Relaxed structures: R-3m PtCoO2(0001) on Pm-3m PrHg(111)

4 cells of PtCoO2(0001) on 1 of PrHg(111), with [11-20] along [10-1]; the film is strained by −3.9% and −3.9% in the plane and +1.8% along its normal. The learned potential PET-MAD placed the film on the substrate, for up to three pairs of terminations. DFT then relaxed up to 6 Å on each side of the interface, with the rest of the substrate held and the rest of the film rigid, and the same atoms of each slab alone.

The interface (8 Co, 6 Hg, 16 O, 6 Pr and 8 Pt atoms), relaxed in r2SCAN+rVV10:
44
Lattice="5.4096 0 0 -2.7048 4.6848 0 0 0 38.4" pbc="T T F"
Hg -0.007 3.113 7.164
Pr 2.698 1.552 8.048
Hg 2.698 4.677 9.112
Pr -0.006 3.119 10.363
Hg 2.703 1.562 11.421
Pr 0 0 12.615
Hg 0 3.123 13.719
Pr 2.722 1.554 15.039
Hg -2.681 4.674 15.656
Pr 0.016 3.119 17.295
Hg 2.728 1.555 18.635
Pr -2.688 4.682 18.78
Pt 0.02 3.119 20.189
Pt 1.394 0.79 21.035
Pt 2.71 3.093 21.035
Pt 4.054 0.798 21.05
O 1.372 0.774 23.212
O 4.086 0.773 23.214
O 0.023 3.119 23.209
O 2.728 3.123 23.212
Co -1.319 2.344 24.203
Co 1.365 2.344 24.202
Co -2.68 4.679 24.211
Co 0.023 4.669 24.203
O 0.024 1.555 25.232
O 2.728 1.557 25.231
O -1.33 3.9 25.232
O 1.377 3.9 25.232
Pt 0.025 1.556 27.236
Pt 2.73 1.556 27.236
Pt -1.327 3.899 27.236
Pt 1.377 3.899 27.236
O 0.029 1.558 29.206
O 2.734 1.558 29.206
O -1.324 3.9 29.206
O 1.381 3.9 29.206
Co 1.381 0.778 30.263
Co 4.086 0.778 30.263
Co 0.029 3.12 30.263
Co 2.734 3.12 30.263
O -1.324 2.34 31.187
O 1.381 2.34 31.187
O -2.676 4.683 31.187
O 0.028 4.683 31.187

The strained slab of R-3m PtCoO2(0001) alone (8 Co, 16 O and 8 Pt atoms), relaxed in r2SCAN+rVV10:
32
Lattice="5.4096 0 0 -2.7048 4.6848 0 0 0 24" pbc="T T F"
Pt 1.377 0.772 6.978
Pt 4.082 0.772 6.977
Pt 0.025 3.115 6.977
Pt 2.73 3.115 6.977
O 1.372 0.77 9.094
O 4.077 0.771 9.095
O 0.02 3.112 9.095
O 2.725 3.112 9.094
Co -1.333 2.332 10.101
Co 1.372 2.332 10.101
Co -2.686 4.675 10.101
Co 0.019 4.675 10.101
O 0.02 1.551 11.127
O 2.725 1.551 11.127
O -1.332 3.893 11.127
O 1.372 3.893 11.127
Pt 0.022 1.551 13.138
Pt 2.727 1.551 13.138
Pt -1.33 3.894 13.138
Pt 1.374 3.894 13.138
O 0.026 1.553 15.108
O 2.731 1.553 15.108
O -1.327 3.895 15.108
O 1.378 3.895 15.108
Co 1.379 0.772 16.165
Co 4.083 0.772 16.165
Co 0.026 3.115 16.165
Co 2.731 3.115 16.165
O -1.327 2.335 17.089
O 1.378 2.335 17.089
O -2.679 4.677 17.089
O 0.025 4.677 17.089

The interface (8 Co, 6 Hg, 16 O, 6 Pr and 8 Pt atoms), relaxed in r2SCAN+rVV10:
44
Lattice="5.4096 0 0 -2.7048 4.6848 0 0 0 38.4" pbc="T T F"
Hg -0.007 3.113 6.903
Pr 2.698 1.552 7.787
Hg 2.698 4.677 8.851
Pr -0.006 3.119 10.102
Hg 2.703 1.562 11.16
Pr 0 0 12.354
Hg 0 3.123 13.458
Pr 2.718 1.557 14.466
Hg -2.679 4.676 15.845
Pr 0.031 3.112 16.698
Hg 2.734 1.553 17.69
Pr -2.673 4.68 19.441
O 1.371 0.771 21.172
O 4.103 0.771 21.172
O 0.032 3.121 21.166
O 2.737 3.135 21.173
Co -1.311 2.345 22.192
Co 1.375 2.345 22.192
Co 0.032 4.671 22.192
Co -2.673 4.682 22.266
O 0.032 1.571 23.227
O 2.737 1.559 23.213
O -1.309 3.895 23.227
O 1.374 3.895 23.227
Pt 0.033 1.562 25.228
Pt 2.738 1.559 25.22
Pt -1.317 3.9 25.228
Pt 1.383 3.9 25.228
O 0.033 1.558 27.224
O 2.738 1.558 27.224
O -1.32 3.901 27.224
O 1.385 3.901 27.224
Co 1.384 0.777 28.25
Co 4.088 0.777 28.25
Co 0.031 3.119 28.25
Co 2.736 3.119 28.25
O -1.32 2.34 29.226
O 1.385 2.34 29.226
O -2.673 4.682 29.226
O 0.032 4.682 29.226
Pt 0.035 0.027 31.452
Pt 2.739 0.027 31.452
Pt -1.318 2.369 31.452
Pt 1.387 2.369 31.452

The strained slab of R-3m PtCoO2(0001) alone (8 Co, 16 O and 8 Pt atoms), relaxed in r2SCAN+rVV10:
32
Lattice="5.4096 0 0 -2.7048 4.6848 0 0 0 24" pbc="T T F"
O 1.386 0.778 6.884
O 4.091 0.777 6.884
O 0.034 3.12 6.883
O 2.739 3.12 6.884
Co -1.319 2.339 7.813
Co 1.386 2.339 7.814
Co -2.671 4.682 7.814
Co 0.034 4.681 7.813
O 0.034 1.558 8.874
O 2.739 1.558 8.873
O -1.319 3.901 8.874
O 1.386 3.901 8.874
Pt 0.034 1.557 10.857
Pt 2.739 1.557 10.857
Pt -1.318 3.899 10.857
Pt 1.386 3.899 10.857
O 0.034 1.555 12.865
O 2.738 1.555 12.865
O -1.319 3.897 12.865
O 1.386 3.897 12.865
Co 1.384 0.773 13.891
Co 4.089 0.773 13.891
Co 0.032 3.116 13.891
Co 2.737 3.116 13.891
O -1.32 2.337 14.867
O 1.385 2.337 14.867
O -2.672 4.679 14.867
O 0.033 4.679 14.867
Pt 0.035 0.024 17.093
Pt 2.74 0.024 17.093
Pt -1.317 2.366 17.093
Pt 1.388 2.366 17.093

The interface (8 Co, 6 Hg, 16 O, 6 Pr and 8 Pt atoms), relaxed in r2SCAN+rVV10:
44
Lattice="5.4096 0 0 -2.7048 4.6848 0 0 0 38.4" pbc="T T F"
Pr 2.697 4.67 7.006
Hg -0.008 3.11 7.848
Pr 2.699 1.555 9.152
Hg 2.704 4.684 10.227
Pr -0.001 3.122 11.472
Hg 2.705 1.562 12.6
Pr 0 0 13.705
Hg 0.001 3.121 14.781
Pr 2.711 1.556 15.822
Hg 2.702 4.684 17.241
Pr -0.006 3.122 18.714
Hg 2.696 1.561 18.858
Pt -2.699 4.675 20.805
Pt 2.71 0.001 21.132
Pt 4.054 2.327 21.132
Pt 1.359 2.332 21.153
O 1.344 2.338 23.382
O 4.056 2.338 23.381
O -0.005 4.673 23.381
O 2.7 4.678 23.369
Co -0.006 1.553 24.363
Co 2.7 1.555 24.379
Co -1.36 3.899 24.363
Co 1.349 3.9 24.363
O 1.345 0.773 25.396
O 4.054 0.773 25.397
O -0.005 3.117 25.397
O 2.7 3.119 25.396
Pt 1.349 0.774 27.4
Pt 4.053 0.774 27.4
Pt -0.004 3.117 27.4
Pt 2.701 3.117 27.4
O 1.352 0.776 29.371
O 4.057 0.776 29.371
O 0 3.118 29.371
O 2.705 3.118 29.371
Co 1.352 2.338 30.427
Co 4.057 2.338 30.427
Co 0 4.68 30.427
Co 2.705 4.68 30.427
O -0.001 1.558 31.352
O 2.704 1.558 31.352
O -1.353 3.9 31.352
O 1.352 3.9 31.352
